Relaxed structures from a DFT study of the aqueous oxidation of the Ge-Si bond of GeH2(SiH3)-SiH3 (a cluster model of SiGe) by H2SO5; 3 further explicit waters, its parts already together, one-step oxidation

They can include metastable forms and fragments. Learned potentials proposed many of the starting structures.

The reactants' complex (1 Ge, 16 H, 8 O, 1 S and 2 Si atoms, singlet), relaxed in B3LYP-D4 in a continuum of water:
28
pbc="F F F"
Si 0.366 -3.024 1.206
Ge -1.059 -1.156 1.669
Si 0.019 0.421 3.111
O 1.793 -0.81 -1.314
O 1.38 0.167 -0.344
S 1.98 1.669 -0.723
O 1.264 2.445 0.275
O 1.554 1.924 -2.101
O 3.413 1.606 -0.568
O -0.736 -1.097 -2.339
O -1.017 1.481 -2.493
O -1.574 2.416 -0.191
H 0.16 -4.073 2.24
H 1.794 -2.618 1.238
H 0.067 -3.615 -0.125
H -1.507 -0.479 0.359
H -2.343 -1.669 2.362
H -0.124 -0.032 4.521
H -0.59 1.77 2.992
H 1.467 0.516 2.802
H 0.93 -0.984 -1.777
H -1.279 -1.51 -1.646
H -0.899 -1.615 -3.146
H -1.368 1.834 -1.58
H -1.025 0.465 -2.458
H -0.04 1.721 -2.484
H -1.974 1.738 0.377
H -0.654 2.509 0.139

The products' complex (1 Ge, 16 H, 8 O, 1 S and 2 Si atoms, singlet), relaxed in B3LYP-D4 in a continuum of water:
28
pbc="F F F"
Si -0.47 0.122 -3.617
Ge 1.385 0.785 -2.251
Si -0.675 -2.76 -0.412
O -1.085 -1.63 0.74
O -0.828 2.73 -1.31
S -0.59 1.856 -0.17
O -0.302 2.565 1.076
O -1.647 0.85 0
O 0.732 1.048 -0.492
O 0.274 -0.896 2.829
O 2.298 -0.035 1.534
O -0.83 1.314 3.461
H -1.529 -0.443 -2.751
H 0.004 -0.911 -4.572
H -0.985 1.295 -4.361
H 2.035 2.134 -2.594
H 2.432 -0.292 -1.941
H 0.394 -2.241 -1.299
H -1.858 -3.114 -1.233
H -0.193 -3.943 0.335
H -0.276 -1.273 2.065
H -0.214 -0.037 3.136
H 1.143 -0.567 2.379
H -1.332 -0.712 0.437
H 2.795 0.661 1.994
H 1.823 0.42 0.802
H -0.71 1.823 2.622
H -1.789 1.253 3.594
